Relaxed crystal structures

NaTi9S16 (P-3m1), relaxed in r2SCAN:
{"group": "P-3m1", "cell": {"a": 6.859, "c": 12.827}, "sites": [["Ti", "1a", 0, 0, 0], ["Na", "1b", 0, 0, 0.5], ["Ti", "2c", 0, 0, 0.2234], ["Ti", "6i", 0.5037, 0.4963, 0.2276], ["S", "6i", 0.1674, 0.8326, 0.1121], ["S", "2d", "2/3", "1/3", 0.1169], ["S", "6i", 0.8331, 0.1669, 0.3377], ["S", "2d", "1/3", "2/3", 0.3316]]}

Ti9GeS16 (P-3m1), relaxed in r2SCAN:
{"group": "P-3m1", "cell": {"a": 6.851, "c": 12.289}, "sites": [["Ti", "1a", 0, 0, 0], ["Ge", "1b", 0, 0, 0.5], ["Ti", "2c", 0, 0, 0.2312], ["Ti", "6i", 0.5022, 0.4978, 0.239], ["S", "6i", 0.1677, 0.8323, 0.1172], ["S", "2d", "2/3", "1/3", 0.1248], ["S", "6i", 0.8336, 0.1664, 0.3547], ["S", "2d", "1/3", "2/3", 0.3487]]}

CdTi9S16 (P-3m1), relaxed in r2SCAN:
{"group": "P-3m1", "cell": {"a": 6.858, "c": 12.283}, "sites": [["Ti", "1a", 0, 0, 0], ["Cd", "1b", 0, 0, 0.5], ["Ti", "2c", 0, 0, 0.2314], ["Ti", "6i", 0.5015, 0.4985, 0.238], ["S", "6i", 0.1677, 0.8323, 0.1169], ["S", "2d", "2/3", "1/3", 0.125], ["S", "6i", 0.8327, 0.1673, 0.354], ["S", "2d", "1/3", "2/3", 0.3491]]}

Ti9SbS16 (P-3m1), relaxed in r2SCAN:
{"group": "P-3m1", "cell": {"a": 6.854, "c": 12.533}, "sites": [["Ti", "1a", 0, 0, 0], ["Sb", "1b", 0, 0, 0.5], ["Ti", "2c", 0, 0, 0.2267], ["Ti", "6i", 0.5012, 0.4988, 0.2339], ["S", "6i", 0.1678, 0.8322, 0.1148], ["S", "2d", "2/3", "1/3", 0.1232], ["S", "6i", 0.8334, 0.1666, 0.3479], ["S", "2d", "1/3", "2/3", 0.3428]]}

Ti19GeS36 (P-3m1), relaxed in r2SCAN:
{"group": "P-3m1", "cell": {"a": 10.278, "c": 12.164}, "sites": [["Ti", "1a", 0, 0, 0], ["Ge", "1b", 0, 0, 0.5], ["Ti", "2c", 0, 0, 0.2327], ["Ti", "2d", "1/3", "2/3", 0.2445], ["Ti", "2d", "2/3", "1/3", 0.2379], ["Ti", "12j", 0.3401, 0.0019, 0.2419], ["S", "6i", 0.112, 0.888, 0.119], ["S", "6i", 0.4443, 0.5557, 0.1261], ["S", "6i", 0.7781, 0.2219, 0.1255], ["S", "6i", 0.8887, 0.1113, 0.3567], ["S", "6i", 0.5561, 0.4439, 0.3581], ["S", "6i", 0.2212, 0.7788, 0.3563]]}

Ti9SnS16 (P-3m1), relaxed in r2SCAN:
{"group": "P-3m1", "cell": {"a": 6.855, "c": 12.788}, "sites": [["Ti", "1a", 0, 0, 0], ["Sn", "1b", 0, 0, 0.5], ["Ti", "2c", 0, 0, 0.2228], ["Ti", "6i", 0.5022, 0.4978, 0.2289], ["S", "6i", 0.1676, 0.8324, 0.1125], ["S", "2d", "2/3", "1/3", 0.1193], ["S", "6i", 0.8332, 0.1668, 0.3402], ["S", "2d", "1/3", "2/3", 0.3348]]}

Ti19Ge2S36 (P-3m1), relaxed in r2SCAN:
{"group": "P-3m1", "cell": {"a": 10.278, "c": 12.261}, "sites": [["Ti", "1a", 0, 0, 0], ["Ge", "2d", "1/3", "2/3", 0.4855], ["Ti", "2c", 0, 0, 0.2414], ["Ti", "2d", "1/3", "2/3", 0.2219], ["Ti", "2d", "2/3", "1/3", 0.2299], ["Ti", "12j", 0.3377, 0.0066, 0.2382], ["S", "6i", 0.1109, 0.8891, 0.1198], ["S", "6i", 0.4467, 0.5533, 0.1218], ["S", "6i", 0.7787, 0.2213, 0.1202], ["S", "6i", 0.8882, 0.1118, 0.3544], ["S", "6i", 0.557, 0.443, 0.3542], ["S", "6i", 0.2228, 0.7772, 0.3505]]}

Ti19AsS36 (P-3m1), relaxed in r2SCAN:
{"group": "P-3m1", "cell": {"a": 10.276, "c": 11.954}, "sites": [["Ti", "1a", 0, 0, 0], ["As", "1b", 0, 0, 0.5], ["Ti", "2c", 0, 0, 0.236], ["Ti", "2d", "1/3", "2/3", 0.2483], ["Ti", "2d", "2/3", "1/3", 0.2421], ["Ti", "12j", 0.3398, 0.0003, 0.2461], ["S", "6i", 0.1122, 0.8878, 0.1209], ["S", "6i", 0.4442, 0.5558, 0.1274], ["S", "6i", 0.7784, 0.2216, 0.1286], ["S", "6i", 0.8889, 0.1111, 0.3639], ["S", "6i", 0.5558, 0.4442, 0.3642], ["S", "6i", 0.2215, 0.7785, 0.3627]]}

Ti20SbS36 (P-3m1), relaxed in r2SCAN:
{"group": "P-3m1", "cell": {"a": 10.29, "c": 12.332}, "sites": [["Ti", "2d", "1/3", "2/3", -0.004], ["Sb", "1b", 0, 0, 0.5], ["Ti", "2c", 0, 0, 0.2199], ["Ti", "2d", "1/3", "2/3", 0.2345], ["Ti", "2d", "2/3", "1/3", 0.239], ["Ti", "12j", 0.3299, -0.0074, 0.2367], ["S", "6i", 0.1135, 0.8865, 0.1182], ["S", "6i", 0.4444, 0.5556, 0.116], ["S", "6i", 0.7782, 0.2218, 0.1183], ["S", "6i", 0.8898, 0.1102, 0.3464], ["S", "6i", 0.5542, 0.4458, 0.3477], ["S", "6i", 0.2224, 0.7776, 0.3522]]}

Ti20SnGeS36 (P3m1), relaxed in r2SCAN:
{"group": "P3m1", "cell": {"a": 10.282, "c": 12.564}, "sites": [["Ti", "1b", "1/3", "2/3", 0.997], ["Ti", "1c", "2/3", "1/3", 0.0018], ["Sn", "1a", 0, 0, 0.5014], ["Ge", "1b", "1/3", "2/3", 0.4683], ["Ti", "1a", 0, 0, 0.2178], ["Ti", "1a", 0, 0, 0.781], ["Ti", "1b", "1/3", "2/3", 0.2246], ["Ti", "1c", "2/3", "1/3", 0.7696], ["Ti", "1c", "2/3", "1/3", 0.2346], ["Ti", "1b", "1/3", "2/3", 0.7682], ["Ti", "6e", 0.3335, 0.9981, 0.2314], ["Ti", "6e", 0.671, 0.0079, 0.7671], ["S", "3d", 0.1132, 0.8868, 0.1176], ["S", "3d", 0.887, 0.113, 0.8833], ["S", "3d", 0.4453, 0.5547, 0.1125], ["S", "3d", 0.5554, 0.4446, 0.8856], ["S", "3d", 0.7782, 0.2218, 0.1151], ["S", "3d", 0.2217, 0.7783, 0.8835], ["S", "3d", 0.8891, 0.1109, 0.3402], ["S", "3d", 0.1105, 0.8895, 0.659], ["S", "3d", 0.5547, 0.4453, 0.3429], ["S", "3d", 0.4455, 0.5545, 0.6569], ["S", "3d", 0.2222, 0.7778, 0.3476], ["S", "3d", 0.7774, 0.2226, 0.6534]]}

Ti9GeS16 (C2/m), relaxed in r2SCAN:
{"group": "C2/m", "cell": {"a": 11.855, "b": 6.869, "c": 12.254, "beta": 90.86}, "sites": [["Ti", "2a", 0, 0, 0], ["Ge", "2d", 0, 0.5, 0.5], ["Ti", "4i", -0.0017, 0, 0.2375], ["Ti", "4i", 0.5061, 0, 0.229], ["Ti", "8j", 0.2502, 0.2617, 0.2389], ["S", "4i", 0.1662, 0, 0.1217], ["S", "4i", 0.6683, 0, 0.1186], ["S", "8j", 0.4151, 0.2515, 0.1162], ["S", "4i", 0.8358, 0, 0.3558], ["S", "4i", 0.3375, 0, 0.3471], ["S", "8j", 0.0849, 0.2531, 0.3535]]}

Ti9GeS16 (P-3m1), relaxed in r2SCAN:
{"group": "P-3m1", "cell": {"a": 6.957, "c": 11.552}, "sites": [["Ge", "1a", 0, 0, 0], ["Ti", "3e", 0.5, 0, 0], ["Ti", "2c", 0, 0, 0.254], ["Ti", "1b", 0, 0, 0.5], ["Ti", "3f", 0.5, 0, 0.5], ["S", "6i", 0.8309, 0.1691, 0.1241], ["S", "2d", "1/3", "2/3", 0.1163], ["S", "6i", 0.166, 0.834, 0.3745], ["S", "2d", "2/3", "1/3", 0.3839]]}
